Relaxed surfaces of Fe2B (I4/mcm)

Miller indices refer to the conventional cell with roughly a = 5.1 Å, c = 4.2 Å. A slab's termination, or an adsorbate's site, needn't be the most stable one. Unless it was free, the lattice is the bulk crystal's, which may come from another functional.

A (211) slab (10 B and 20 Fe atoms, net moment 48.4 μB), relaxed in r2SCAN:
30
Lattice="4.1763 0 0 -0.9512 6.5542 0 0 0 23.1634" pbc="T T F"
B 1.67 4.282 7.242
Fe 0.546 0.882 7.304
Fe -0.454 4.721 7.452
Fe 2.722 2.453 7.653
B 0.663 2.958 7.816
Fe 1.678 6.239 7.886
B 3.554 1.11 9.152
Fe 1.622 4.278 9.338
Fe 1.484 1.581 9.515
Fe -0.431 5.875 9.567
Fe 3.688 3.185 9.841
B 1.663 6.331 10.045
B 0.483 4.643 11.15
Fe 3.618 1.211 11.292
Fe 1.585 2.834 11.579
Fe 2.591 5.07 11.584
Fe 1.509 0.139 11.871
B 3.693 3.261 12.013
B 2.513 1.574 13.119
Fe 0.489 4.719 13.323
Fe 0.431 2.03 13.596
Fe 2.692 6.324 13.649
Fe 2.555 3.626 13.825
B 1.574 0.24 14.012
Fe 2.498 1.665 15.278
B -0.663 4.946 15.347
Fe 1.454 5.452 15.51
Fe 0.454 3.184 15.711
Fe 0.405 0.468 15.859
B 2.506 3.622 15.922

A (211) slab with O added as an adsorbate (20 B, 40 Fe and 1 O atoms, net moment 96.9 μB), relaxed in r2SCAN with the first 32 atoms held:
61
Lattice="3.2251 6.5542 0 -5.1275 6.5542 0 0 0 23.1634" pbc="T T F"
B -2.506 4.282 5.992
B 1.67 4.282 5.992
Fe -4.581 7.437 6.054
Fe -0.405 7.437 6.054
Fe -0.454 4.721 6.202
Fe -1.405 11.275 6.202
Fe -1.454 2.453 6.403
Fe -2.405 9.007 6.403
B 0.663 2.958 6.566
Fe -2.498 6.239 6.636
Fe 1.678 6.239 6.636
B -0.288 9.513 6.566
B -0.623 1.11 7.902
B -1.574 7.665 7.902
Fe -2.555 4.278 8.088
Fe 1.622 4.278 8.088
Fe -0.431 5.875 8.317
Fe -3.643 8.135 8.265
Fe 0.533 8.135 8.265
Fe -1.382 12.429 8.317
Fe -0.489 3.185 8.591
Fe -1.44 9.74 8.591
B -2.513 6.331 8.795
B 1.663 6.331 8.795
B 0.483 4.643 9.9
B -0.468 11.197 9.9
Fe -0.558 1.211 10.042
Fe -1.509 7.765 10.042
Fe -1.585 5.07 10.334
Fe -3.542 9.388 10.329
Fe 0.634 9.388 10.329
Fe -2.537 11.625 10.334
Fe -3.622 6.695 10.616
Fe 0.559 6.696 10.624
B -0.478 3.263 10.761
B -1.433 9.817 10.758
B -2.622 8.127 11.888
B 1.554 8.117 11.883
Fe 0.487 4.721 12.067
Fe -0.462 11.263 12.066
Fe 0.421 2.022 12.347
Fe -0.525 8.568 12.344
Fe -1.497 6.31 12.381
Fe 2.68 6.329 12.416
Fe -1.626 3.609 12.57
Fe -2.578 10.175 12.563
B -3.568 6.775 12.724
B 0.594 6.789 12.796
B -0.642 4.919 14.028
B -1.605 11.507 14.025
Fe -2.632 8.248 14.065
Fe 1.554 8.189 14.068
Fe -2.711 5.431 14.317
Fe 1.453 5.473 14.281
Fe 0.46 3.2 14.425
Fe -0.488 9.745 14.406
B -2.628 10.227 14.639
B -1.654 3.607 14.651
Fe -4.651 6.999 14.652
Fe -0.6 6.983 14.668
O -2.471 6.953 15.449
